Relaxed structures from a DFT study of Cl at the coincidence interface of Ru(0001) with Al-terminated α-Al2O3(0001)

They can include metastable forms and reference structures, such as a clean host or a free molecule. Learned potentials proposed many of the starting structures, and made any amorphous part.

A periodic cell (Al32ClO48Ru83), relaxed in r2SCAN with the first 28 atoms held:
164
Lattice="8.113 4.684 0 -8.113 4.684 0 0 0 24.559" pbc="T T T"
O 1.325 0.843 20.121
O 0.068 3.117 20.121
O 2.665 3.068 20.121
O -2.732 3.185 20.121
O 5.381 3.185 20.121
O -1.391 5.41 20.121
O 6.722 5.41 20.121
O -3.988 5.459 20.121
O 1.325 5.527 20.121
O 4.125 5.459 20.121
O 0.068 7.801 20.121
O 2.665 7.752 20.121
Al -1.352 2.343 20.735
Al -5.408 4.685 20.735
Al 2.705 4.685 20.735
Al -1.352 7.027 20.735
Ru 0.008 1.559 23.191
Ru 2.704 1.57 23.191
Ru -4.048 3.901 23.191
Ru -1.353 3.912 23.191
Ru 1.346 3.899 23.191
Ru 4.064 3.901 23.191
Ru 6.76 3.912 23.191
Ru -2.71 6.241 23.191
Ru 0.008 6.243 23.191
Ru 5.403 6.241 23.191
Ru 2.704 6.254 23.191
Ru 1.346 8.583 23.191
Ru -0.002 0.001 0.692
Ru -4.058 2.345 0.691
Ru -1.355 2.344 0.663
Ru 1.35 2.347 0.693
Ru 4.055 2.345 0.691
Ru -5.411 4.685 0.662
Ru -2.708 4.687 0.698
Ru 0 4.685 0.688
Ru 2.7 4.685 0.658
Ru 5.407 4.686 0.697
Ru -1.356 7.029 0.662
Ru 1.351 7.029 0.698
Ru -2.71 1.565 2.814
Ru -0.006 1.566 2.81
Ru 2.697 1.567 2.811
Ru -4.062 3.905 2.816
Ru -1.357 3.907 2.81
Ru 1.346 3.905 2.826
Ru 4.049 3.906 2.812
Ru 6.755 3.908 2.817
Ru -0.005 6.247 2.81
Ru 2.697 6.248 2.81
Ru -2.714 6.25 2.813
Ru 1.345 8.588 2.815
Ru -0.008 0.006 4.947
Ru -4.064 2.347 4.948
Ru -5.418 4.689 4.949
Ru -0.009 4.689 4.95
Ru -1.362 7.031 4.948
Ru 1.343 2.348 4.959
Ru 4.048 2.348 4.959
Ru -1.359 2.35 4.958
Ru -2.713 4.691 4.954
Ru 2.695 4.69 4.954
Ru 5.4 4.692 4.955
Ru 1.342 7.03 4.964
Ru -2.716 1.575 7.093
Ru -0.019 1.562 7.083
Ru 2.702 1.565 7.074
Ru -4.069 3.904 7.084
Ru -1.368 3.907 7.081
Ru 1.331 3.915 7.098
Ru 4.053 3.903 7.075
Ru 6.753 3.913 7.084
Ru -2.722 6.254 7.091
Ru -0.012 6.257 7.079
Ru 2.694 6.259 7.082
Ru 1.335 8.591 7.095
Ru -0.013 0.01 9.231
Ru 1.327 2.329 9.185
Ru 4.051 2.345 9.239
Ru -4.072 2.351 9.232
Ru -1.36 2.363 9.238
Ru -5.422 4.678 9.21
Ru -2.73 4.693 9.219
Ru -0.044 4.71 9.197
Ru 2.706 4.712 9.187
Ru 5.41 4.7 9.209
Ru -1.373 7.045 9.22
Ru 1.329 7.022 9.236
Cl 1.757 3.69 11.16
Ru -0.05 1.597 11.292
Ru -4.09 3.946 11.272
Ru -1.477 3.884 11.281
Ru 6.709 3.919 11.27
Ru 4.136 3.964 11.3
Ru -5.434 6.158 11.298
Ru -2.66 6.213 11.274
Ru 5.457 6.216 11.282
Ru 2.645 6.278 11.292
Ru -0.041 6.36 11.28
Ru 1.399 8.552 11.281
Al 0.049 4.645 13.166
Al -8.106 4.682 13.309
Al -4.044 7.015 13.324
Al 4.057 7.014 13.312
O 2.577 1.527 13.582
O 0.035 1.69 13.586
O -1.454 3.868 13.571
O 6.639 3.857 13.58
O -4.022 4.025 13.581
O 4.079 4.026 13.589
O -2.595 6.14 13.576
O 5.51 6.146 13.581
O 2.574 6.194 13.589
O 0.044 6.338 13.569
O 1.452 8.487 13.587
O 1.399 3.814 13.76
Al -1.344 2.345 14.572
Al -5.405 4.685 14.573
Al 2.693 4.676 14.605
Al -1.333 7.006 14.561
Al -2.687 4.679 14.827
Al 5.414 4.676 14.838
Al 1.358 7.01 14.842
Al 1.346 2.363 14.874
O -1.335 0.864 15.733
O -2.631 3.063 15.727
O -5.39 3.218 15.739
O -6.679 5.406 15.744
O -4.135 5.43 15.731
O 3.981 5.429 15.739
O -1.334 5.559 15.747
O -2.621 7.738 15.732
O -0.082 7.765 15.731
O -0.112 3.059 15.795
O 2.735 3.213 15.781
O 1.454 5.428 15.8
Al -4.049 2.341 16.698
Al 0.005 4.684 16.7
Al -4.046 7.022 16.706
Al 0.001 9.363 16.697
Al -1.338 2.346 17.191
Al -5.407 4.682 17.189
Al 2.705 4.684 17.203
Al -1.349 7.019 17.184
O -4.03 3.795 17.947
O 6.848 3.972 17.945
O 5.312 6.284 17.946
O 1.249 8.619 17.947
O 0.025 1.442 17.956
O 2.794 1.63 17.955
O 4.086 3.795 17.957
O 1.246 3.937 17.962
O -1.27 3.981 17.957
O 0.021 6.136 17.956
O -2.807 6.282 17.951
O 2.801 6.321 17.96
Al 1.353 2.341 19.023
Al -2.702 4.684 19.021
Al 5.411 4.685 19.02
Al 1.354 7.026 19.021
Al 0.001 0 19.277
Al -4.055 2.343 19.277
Al 4.058 2.343 19.279
Al 0 4.684 19.278

A periodic cell (Al32ClO48Ru84), relaxed in r2SCAN with the first 28 atoms held:
165
Lattice="8.113 4.684 0 -8.113 4.684 0 0 0 24.559" pbc="T T T"
O 1.325 0.843 20.121
O 0.068 3.117 20.121
O 2.665 3.068 20.121
O -2.732 3.185 20.121
O 5.381 3.185 20.121
O -1.391 5.41 20.121
O 6.722 5.41 20.121
O -3.988 5.459 20.121
O 1.325 5.527 20.121
O 4.125 5.459 20.121
O 0.068 7.801 20.121
O 2.665 7.752 20.121
Al -1.352 2.343 20.735
Al -5.408 4.685 20.735
Al 2.705 4.685 20.735
Al -1.352 7.027 20.735
Ru 0.008 1.559 23.191
Ru 2.704 1.57 23.191
Ru -4.048 3.901 23.191
Ru -1.353 3.912 23.191
Ru 1.346 3.899 23.191
Ru 4.064 3.901 23.191
Ru 6.76 3.912 23.191
Ru -2.71 6.241 23.191
Ru 0.008 6.243 23.191
Ru 5.403 6.241 23.191
Ru 2.704 6.254 23.191
Ru 1.346 8.583 23.191
Ru -1.351 2.342 0.648
Ru -5.408 4.685 0.648
Ru -1.352 7.027 0.648
Ru 0.001 0.001 0.674
Ru -4.057 2.344 0.678
Ru 1.353 2.344 0.682
Ru 4.059 2.344 0.678
Ru -2.704 4.685 0.686
Ru 0.001 4.683 0.678
Ru 2.705 4.685 0.65
Ru 5.409 4.683 0.682
Ru 1.354 7.027 0.682
Ru -2.707 1.562 2.779
Ru 0.001 1.563 2.789
Ru 2.706 1.564 2.779
Ru -4.055 3.902 2.787
Ru -1.352 3.905 2.787
Ru 1.352 3.905 2.787
Ru 4.056 3.902 2.786
Ru 6.76 3.905 2.789
Ru -2.706 6.245 2.786
Ru 0.001 6.243 2.779
Ru 2.705 6.246 2.787
Ru 1.353 8.585 2.789
Ru 0 0 4.902
Ru -4.055 2.342 4.915
Ru -1.357 2.345 4.906
Ru 1.358 2.346 4.911
Ru 4.057 2.342 4.916
Ru -5.403 4.688 4.906
Ru -2.703 4.685 4.926
Ru 0.001 4.686 4.915
Ru 2.705 4.685 4.92
Ru 5.404 4.688 4.911
Ru -1.351 7.02 4.905
Ru 1.353 7.021 4.912
Ru -2.702 1.56 7.032
Ru 0 1.605 6.992
Ru 2.702 1.56 7.032
Ru -6.722 3.882 6.992
Ru -4.069 3.896 7.038
Ru -1.339 3.896 7.038
Ru 1.34 3.895 7.038
Ru 4.069 3.897 7.038
Ru 6.722 3.88 6.993
Ru 0 6.247 7.032
Ru -2.705 6.26 7.038
Ru 2.703 6.26 7.037
Ru 0.001 0.001 8.904
Ru -2.703 4.685 9.101
Ru 2.706 4.685 9.101
Ru -4.04 2.334 9.176
Ru 4.043 2.335 9.175
Ru -1.318 2.352 9.18
Ru 1.319 2.352 9.179
Ru -5.416 4.652 9.18
Ru 0.001 4.702 9.176
Ru 5.42 4.651 9.18
Ru -1.375 7.051 9.18
Ru 1.379 7.051 9.179
Cl 0.003 0.001 11.118
Ru 2.626 1.52 11.236
Ru -3.958 3.962 11.203
Ru -1.45 3.96 11.204
Ru 1.451 3.956 11.201
Ru 3.963 3.961 11.201
Ru -2.703 6.134 11.203
Ru 2.702 6.134 11.201
Ru 5.484 6.199 11.237
Ru 0.004 6.334 11.237
Ru 0.004 2.072 11.587
Ru 6.32 3.653 11.584
Ru 1.794 8.33 11.587
Al -4.057 2.346 13.199
Al -0.002 4.683 13.199
Al -4.053 7.026 13.199
O 2.594 1.541 13.625
O 0.024 1.647 13.648
O 6.676 3.882 13.647
O 5.483 6.161 13.625
O 0.037 6.353 13.625
O 1.414 8.525 13.648
O 1.425 3.843 13.665
O -1.462 3.916 13.681
O -3.991 3.994 13.681
O 4.073 3.997 13.664
O -2.659 6.145 13.681
O 2.616 6.213 13.665
Al 0 0.001 14.344
Al -1.373 2.376 14.581
Al -5.369 4.687 14.581
Al 2.705 4.685 14.612
Al -1.37 6.992 14.58
Al 1.354 2.398 14.83
Al 5.361 4.658 14.83
Al 1.4 6.998 14.83
Al -2.704 4.685 14.881
O -1.264 0.78 15.657
O -6.805 5.39 15.657
O -0.042 7.884 15.657
O -2.596 3.045 15.812
O -0.102 3.072 15.805
O -5.401 3.238 15.805
O 2.694 3.221 15.797
O -4.178 5.412 15.812
O 1.442 5.426 15.797
O 3.978 5.407 15.796
O -1.337 5.598 15.812
O -2.608 7.744 15.804
Al 4.034 2.346 16.714
Al 0.015 4.703 16.714
Al 4.066 7.005 16.714
Al 0.001 0.001 16.856
Al -1.345 2.409 17.227
Al -5.354 4.646 17.227
Al 2.705 4.685 17.212
Al -1.412 6.999 17.227
O 2.758 1.618 17.948
O 0.023 6.172 17.948
O 5.334 6.264 17.948
O 0.003 1.459 17.971
O -4.004 3.77 17.981
O 4.073 3.785 17.973
O 1.241 3.95 17.973
O -1.262 4.016 17.98
O 6.849 3.958 17.971
O -2.845 6.268 17.98
O 2.8 6.32 17.973
O 1.262 8.637 17.971
Al 1.355 2.348 19.036
Al 5.404 4.684 19.036
Al 1.356 7.022 19.036
Al -2.704 4.685 19.052
Al 0.001 0.001 19.344
Al -4.054 2.34 19.291
Al 4.054 2.343 19.291
Al 0.002 4.688 19.291

A slab (Al32ClO48Ru84), relaxed in r2SCAN with the first 28 atoms held:
165
Lattice="8.113 4.684 0 -8.113 4.684 0 0 0 35.43" pbc="T T F"
O 1.324 0.843 13.208
O 0.068 3.117 13.208
O 2.665 3.068 13.208
O -2.732 3.185 13.208
O 5.381 3.185 13.208
O -1.392 5.41 13.208
O 6.721 5.41 13.208
O -3.989 5.459 13.208
O 1.324 5.527 13.208
O 4.124 5.459 13.208
O 0.068 7.801 13.208
O 2.665 7.752 13.208
Al -1.352 2.343 13.822
Al -5.409 4.685 13.822
Al 2.704 4.685 13.822
Al -1.352 7.027 13.822
Ru 0.008 1.559 16.278
Ru 2.703 1.57 16.278
Ru -4.049 3.901 16.278
Ru -1.353 3.912 16.278
Ru 1.346 3.899 16.278
Ru 4.064 3.901 16.278
Ru 6.76 3.912 16.278
Ru -2.711 6.241 16.278
Ru 0.008 6.243 16.278
Ru 5.402 6.241 16.278
Ru 2.703 6.254 16.278
Ru 1.346 8.583 16.278
Al 0 0.001 6.502
Al -4.056 2.343 6.502
Al 4.057 2.343 6.502
Al 0 4.685 6.502
O 2.595 1.543 6.693
O 0.039 1.667 6.693
O 1.423 3.818 6.693
O -1.462 3.886 6.693
O 6.651 3.885 6.693
O -4.018 4.009 6.693
O 4.095 4.009 6.693
O -2.633 6.16 6.693
O 2.595 6.227 6.693
O 5.48 6.16 6.693
O 0.039 6.351 6.693
O 1.423 8.502 6.693
Al -1.352 2.343 7.597
Al -5.409 4.685 7.597
Al 2.704 4.685 7.597
Al -1.352 7.027 7.597
Al 1.352 2.343 7.855
Al -2.704 4.685 7.855
Al 5.409 4.685 7.855
Al 1.352 7.027 7.855
O -1.35 0.883 8.861
O -2.617 3.071 8.861
O -0.089 3.074 8.861
O -5.407 3.225 8.861
O 2.706 3.225 8.861
O -6.673 5.413 8.861
O -4.145 5.416 8.861
O 1.44 5.413 8.861
O 3.968 5.416 8.861
O -1.35 5.567 8.861
O -2.617 7.755 8.861
O -0.089 7.758 8.861
Al 0 0.001 9.743
Al -4.056 2.343 9.743
Al 4.057 2.343 9.743
Al 0 4.685 9.743
Al -1.352 2.343 10.196
Al -5.409 4.685 10.196
Al 2.704 4.685 10.196
Al -1.352 7.027 10.196
O 0.01 1.455 11.06
O 2.792 1.624 11.06
O -4.046 3.797 11.06
O 4.067 3.797 11.06
O 1.254 3.949 11.06
O -1.264 3.966 11.06
O 6.849 3.967 11.06
O 0.01 6.139 11.06
O -2.802 6.291 11.06
O 2.792 6.309 11.06
O 5.311 6.291 11.06
O 1.254 8.633 11.06
Al 1.352 2.342 12.045
Al -2.704 4.685 12.045
Al 5.409 4.685 12.045
Al 1.352 7.027 12.045
Al 0 0.001 12.317
Al -4.056 2.343 12.317
Al 4.056 2.343 12.317
Al 0 4.685 12.317
Ru -0.001 0 18.329
Ru -4.058 2.343 18.33
Ru -1.353 2.342 18.306
Ru 1.351 2.343 18.332
Ru 4.056 2.343 18.331
Ru -5.41 4.684 18.305
Ru -2.706 4.685 18.334
Ru -0.001 4.684 18.331
Ru 2.703 4.684 18.306
Ru 5.408 4.685 18.334
Ru -1.353 7.027 18.305
Ru 1.351 7.027 18.334
Ru -0.003 1.56 20.461
Ru 2.7 1.561 20.461
Ru -4.059 3.902 20.462
Ru -1.356 3.904 20.461
Ru 1.348 3.904 20.462
Ru 4.053 3.903 20.461
Ru 6.756 3.903 20.462
Ru -2.708 6.244 20.461
Ru -0.004 6.244 20.461
Ru 2.701 6.245 20.461
Ru 5.404 6.244 20.461
Ru 1.348 8.588 20.461
Ru -0.003 0.001 22.601
Ru -1.356 2.341 22.597
Ru 1.347 2.339 22.602
Ru 4.05 2.34 22.6
Ru -5.416 4.685 22.598
Ru -2.71 4.684 22.602
Ru -0.005 4.683 22.601
Ru 2.699 4.683 22.598
Ru 5.404 4.684 22.602
Ru -1.357 7.026 22.598
Ru 1.347 7.028 22.601
Ru 4.051 7.026 22.601
Ru -0.008 1.561 24.748
Ru 2.699 1.561 24.748
Ru -4.065 3.904 24.741
Ru -1.357 3.9 24.734
Ru 1.346 3.9 24.741
Ru 4.048 3.9 24.733
Ru 6.756 3.903 24.741
Ru -2.714 6.245 24.733
Ru -0.005 6.247 24.734
Ru 2.697 6.247 24.734
Ru 5.405 6.244 24.734
Ru 1.346 8.585 24.748
Ru -1.364 2.345 26.877
Ru 1.346 2.349 26.875
Ru 4.057 2.345 26.879
Ru -5.408 4.68 26.874
Ru -2.707 4.684 26.877
Ru -0.007 4.687 26.876
Ru 2.701 4.686 26.875
Ru 5.4 4.683 26.876
Ru 8.101 4.68 26.875
Ru -1.36 7.024 26.875
Ru 1.346 7.019 26.879
Ru 4.052 7.023 26.876
Ru -0.002 1.559 28.931
Ru 2.694 1.559 28.931
Ru -6.767 3.907 28.931
Ru -4.03 3.885 28.912
Ru -1.361 3.926 28.919
Ru 1.347 3.94 28.911
Ru 4.055 3.925 28.919
Ru 6.723 3.885 28.911
Ru -2.69 6.237 28.919
Ru -0.024 6.23 28.919
Ru 2.717 6.231 28.919
Ru 5.381 6.236 28.919
Cl 1.341 0.78 30.87

A slab (Al32ClO48Ru84), relaxed in r2SCAN with the first 28 atoms held:
165
Lattice="8.113 4.684 0 -8.113 4.684 0 0 0 35.43" pbc="T T F"
O 1.324 0.843 13.208
O 0.068 3.117 13.208
O 2.665 3.068 13.208
O -2.732 3.185 13.208
O 5.381 3.185 13.208
O -1.392 5.41 13.208
O 6.721 5.41 13.208
O -3.989 5.459 13.208
O 1.324 5.527 13.208
O 4.124 5.459 13.208
O 0.068 7.801 13.208
O 2.665 7.752 13.208
Al -1.352 2.343 13.822
Al -5.409 4.685 13.822
Al 2.704 4.685 13.822
Al -1.352 7.027 13.822
Ru 0.008 1.559 16.278
Ru 2.703 1.57 16.278
Ru -4.049 3.901 16.278
Ru -1.353 3.912 16.278
Ru 1.346 3.899 16.278
Ru 4.064 3.901 16.278
Ru 6.76 3.912 16.278
Ru -2.711 6.241 16.278
Ru 0.008 6.243 16.278
Ru 5.402 6.241 16.278
Ru 2.703 6.254 16.278
Ru 1.346 8.583 16.278
Al 0 0.001 6.501
Al -4.056 2.343 6.501
Al 4.057 2.343 6.501
Al 0 4.685 6.501
O 2.595 1.543 6.692
O 0.039 1.667 6.691
O 1.423 3.818 6.691
O -1.462 3.885 6.691
O 6.651 3.885 6.692
O -4.018 4.009 6.692
O 4.095 4.009 6.692
O -2.633 6.16 6.691
O 2.595 6.227 6.692
O 5.48 6.16 6.691
O 0.039 6.351 6.691
O 1.423 8.502 6.692
Al -1.352 2.343 7.595
Al -5.409 4.685 7.595
Al 2.704 4.685 7.596
Al -1.352 7.027 7.595
Al 1.352 2.343 7.853
Al -2.704 4.685 7.853
Al 5.409 4.685 7.853
Al 1.352 7.027 7.853
O -1.35 0.883 8.86
O -2.617 3.071 8.86
O -0.089 3.074 8.86
O -5.407 3.225 8.86
O 2.706 3.225 8.86
O -6.673 5.413 8.86
O -4.146 5.416 8.86
O 1.44 5.413 8.86
O 3.967 5.416 8.86
O -1.35 5.567 8.86
O -2.617 7.755 8.86
O -0.089 7.758 8.86
Al 0 0.001 9.742
Al -4.056 2.343 9.742
Al 4.057 2.343 9.742
Al 0 4.685 9.742
Al -1.352 2.343 10.195
Al -5.409 4.685 10.195
Al 2.704 4.685 10.195
Al -1.352 7.027 10.195
O 0.01 1.455 11.059
O 2.792 1.625 11.059
O -4.046 3.797 11.059
O 4.067 3.797 11.06
O 1.254 3.949 11.059
O -1.264 3.967 11.059
O 6.849 3.967 11.059
O 0.01 6.139 11.06
O -2.802 6.291 11.059
O 2.792 6.309 11.059
O 5.311 6.291 11.059
O 1.254 8.633 11.059
Al 1.352 2.343 12.045
Al -2.704 4.685 12.045
Al 5.409 4.685 12.045
Al 1.352 7.027 12.045
Al 0 0.001 12.316
Al -4.056 2.343 12.316
Al 4.057 2.343 12.316
Al 0 4.685 12.316
Ru 0.002 0.001 18.33
Ru -4.055 2.343 18.33
Ru -1.351 2.343 18.303
Ru 1.354 2.343 18.334
Ru 4.058 2.343 18.331
Ru -5.408 4.685 18.306
Ru -2.703 4.685 18.334
Ru 0.001 4.685 18.33
Ru 2.706 4.685 18.306
Ru 5.41 4.685 18.334
Ru -1.351 7.026 18.306
Ru 1.354 7.027 18.335
Ru -2.704 1.562 20.461
Ru 0.001 1.561 20.461
Ru 2.705 1.562 20.462
Ru -6.76 3.903 20.462
Ru -4.056 3.904 20.46
Ru -1.351 3.904 20.461
Ru 1.353 3.904 20.459
Ru 4.057 3.903 20.462
Ru 6.762 3.903 20.46
Ru -2.704 6.246 20.462
Ru 0.001 6.245 20.462
Ru 2.705 6.246 20.462
Ru 0.002 0.002 22.602
Ru -4.053 2.342 22.602
Ru -1.35 2.343 22.593
Ru 1.353 2.342 22.602
Ru 4.058 2.342 22.6
Ru -5.407 4.684 22.597
Ru -2.701 4.684 22.603
Ru 0.001 4.684 22.602
Ru 2.706 4.685 22.597
Ru 5.411 4.686 22.603
Ru -1.351 7.027 22.597
Ru 1.354 7.027 22.601
Ru -2.702 1.562 24.744
Ru 0.002 1.562 24.744
Ru 2.701 1.562 24.739
Ru -6.761 3.908 24.739
Ru -4.054 3.903 24.734
Ru -1.35 3.903 24.744
Ru 1.354 3.904 24.734
Ru 4.062 3.908 24.739
Ru 6.763 3.905 24.734
Ru -2.7 6.242 24.739
Ru 0 6.241 24.739
Ru 2.712 6.247 24.739
Ru -1.348 2.343 26.857
Ru 1.359 2.34 26.88
Ru 4.061 2.344 26.874
Ru -8.104 4.685 26.88
Ru -5.401 4.684 26.873
Ru -2.699 4.69 26.88
Ru 0.003 4.689 26.88
Ru 2.706 4.684 26.873
Ru 5.408 4.685 26.881
Ru -1.348 7.031 26.873
Ru 1.357 7.027 26.875
Ru 4.058 7.024 26.88
Ru 0.013 1.558 28.938
Ru -4.091 3.928 28.912
Ru -1.348 3.914 28.938
Ru 1.397 3.928 28.912
Ru 4.058 3.889 28.917
Ru 5.405 6.242 28.938
Ru -5.389 6.253 28.917
Ru -2.711 6.257 28.917
Ru 0.017 6.257 28.917
Ru 2.694 6.252 28.916
Ru -1.347 8.543 28.912
Ru 1.36 8.574 28.917
Cl -1.344 2.345 30.855

A slab (Al32ClO48Ru83), relaxed in r2SCAN with the first 28 atoms held:
164
Lattice="8.113 4.684 0 -8.113 4.684 0 0 0 35.43" pbc="T T F"
O 1.324 0.843 13.208
O 0.068 3.117 13.208
O 2.665 3.068 13.208
O -2.732 3.185 13.208
O 5.381 3.185 13.208
O -1.392 5.41 13.208
O 6.721 5.41 13.208
O -3.989 5.459 13.208
O 1.324 5.527 13.208
O 4.124 5.459 13.208
O 0.068 7.801 13.208
O 2.665 7.752 13.208
Al -1.352 2.343 13.822
Al -5.409 4.685 13.822
Al 2.704 4.685 13.822
Al -1.352 7.027 13.822
Ru 0.008 1.559 16.278
Ru 2.703 1.57 16.278
Ru -4.049 3.901 16.278
Ru -1.353 3.912 16.278
Ru 1.346 3.899 16.278
Ru 4.064 3.901 16.278
Ru 6.76 3.912 16.278
Ru -2.711 6.241 16.278
Ru 0.008 6.243 16.278
Ru 5.402 6.241 16.278
Ru 2.703 6.254 16.278
Ru 1.346 8.583 16.278
Al 0 0.001 6.501
Al -4.056 2.343 6.501
Al 4.057 2.343 6.501
Al 0 4.685 6.501
O 2.595 1.543 6.692
O 0.039 1.667 6.692
O 1.423 3.818 6.692
O -1.462 3.885 6.692
O 6.651 3.885 6.692
O -4.018 4.009 6.692
O 4.095 4.009 6.692
O -2.633 6.16 6.692
O 2.595 6.227 6.692
O 5.48 6.16 6.692
O 0.039 6.351 6.692
O 1.423 8.502 6.692
Al -1.352 2.343 7.596
Al -5.409 4.685 7.596
Al 2.704 4.685 7.596
Al -1.352 7.027 7.596
Al 1.352 2.343 7.854
Al -2.704 4.685 7.854
Al 5.409 4.685 7.854
Al 1.352 7.027 7.854
O -1.35 0.883 8.86
O -2.617 3.071 8.86
O -0.089 3.074 8.86
O -5.407 3.225 8.86
O 2.706 3.225 8.86
O -6.673 5.413 8.86
O -4.146 5.416 8.86
O 1.44 5.413 8.86
O 3.967 5.416 8.86
O -1.35 5.567 8.86
O -2.617 7.755 8.86
O -0.089 7.758 8.86
Al 0 0.001 9.742
Al -4.056 2.343 9.742
Al 4.057 2.343 9.742
Al 0 4.685 9.742
Al -1.352 2.343 10.195
Al -5.409 4.685 10.195
Al 2.704 4.685 10.195
Al -1.352 7.027 10.195
O 0.01 1.455 11.06
O 2.792 1.625 11.059
O -4.046 3.797 11.06
O 4.067 3.797 11.06
O 1.254 3.949 11.059
O -1.264 3.967 11.06
O 6.849 3.967 11.06
O 0.01 6.139 11.06
O -2.802 6.291 11.06
O 2.792 6.309 11.06
O 5.311 6.291 11.06
O 1.254 8.633 11.059
Al 1.352 2.343 12.045
Al -2.704 4.685 12.045
Al 5.409 4.685 12.045
Al 1.352 7.027 12.045
Al 0 0.001 12.316
Al -4.056 2.343 12.316
Al 4.057 2.343 12.316
Al 0 4.685 12.316
Ru 0.001 0 18.331
Ru -4.055 2.342 18.331
Ru -1.352 2.343 18.307
Ru 1.353 2.345 18.329
Ru 4.057 2.344 18.331
Ru -5.408 4.684 18.306
Ru -2.704 4.686 18.335
Ru 0.002 4.684 18.326
Ru 2.703 4.684 18.302
Ru 5.41 4.685 18.335
Ru -1.353 7.027 18.306
Ru 1.353 7.026 18.336
Ru -2.703 1.563 20.462
Ru 0 1.562 20.457
Ru 2.704 1.564 20.458
Ru -4.056 3.902 20.459
Ru -1.351 3.903 20.459
Ru 1.351 3.902 20.474
Ru 4.055 3.902 20.459
Ru 6.761 3.903 20.459
Ru -2.706 6.246 20.464
Ru 0.001 6.244 20.46
Ru 2.703 6.245 20.458
Ru 1.351 8.585 20.462
Ru -4.057 2.343 22.596
Ru -1.35 2.343 22.611
Ru 1.355 2.343 22.599
Ru 4.054 2.344 22.616
Ru -5.408 4.685 22.593
Ru -2.706 4.684 22.6
Ru 0.002 4.683 22.598
Ru 2.704 4.681 22.595
Ru 5.409 4.684 22.597
Ru 8.112 4.684 22.596
Ru -1.353 7.027 22.596
Ru 1.353 7.024 22.615
Ru -2.707 1.565 24.735
Ru 0.009 1.567 24.737
Ru 2.694 1.563 24.742
Ru -4.056 3.905 24.725
Ru -1.343 3.911 24.735
Ru 4.05 3.911 24.744
Ru 6.759 3.902 24.725
Ru -2.709 6.247 24.747
Ru -0.003 6.232 24.734
Ru 2.704 6.233 24.738
Ru 1.347 8.588 24.736
Ru 1.354 3.902 24.755
Ru 4.048 2.348 26.877
Ru -4.05 2.358 26.868
Ru -1.34 2.35 26.869
Ru 1.354 2.374 26.881
Ru -5.414 4.669 26.854
Ru -2.716 4.687 26.868
Ru 0.036 4.666 26.891
Ru 2.677 4.668 26.881
Ru 5.422 4.699 26.855
Ru -1.359 7.037 26.866
Ru 1.352 7.015 26.87
Ru -0.008 9.358 26.869
Ru -0.027 1.515 28.895
Ru -2.696 1.586 28.91
Ru -4.074 3.92 28.9
Ru -1.404 3.915 28.893
Ru 4.069 3.902 28.932
Ru 6.739 3.913 28.9
Ru -5.403 6.242 28.933
Ru -2.665 6.224 28.912
Ru -0.033 6.284 28.893
Ru 2.731 6.291 28.895
Ru 1.337 8.569 28.909
Cl 2.769 3.084 30.787
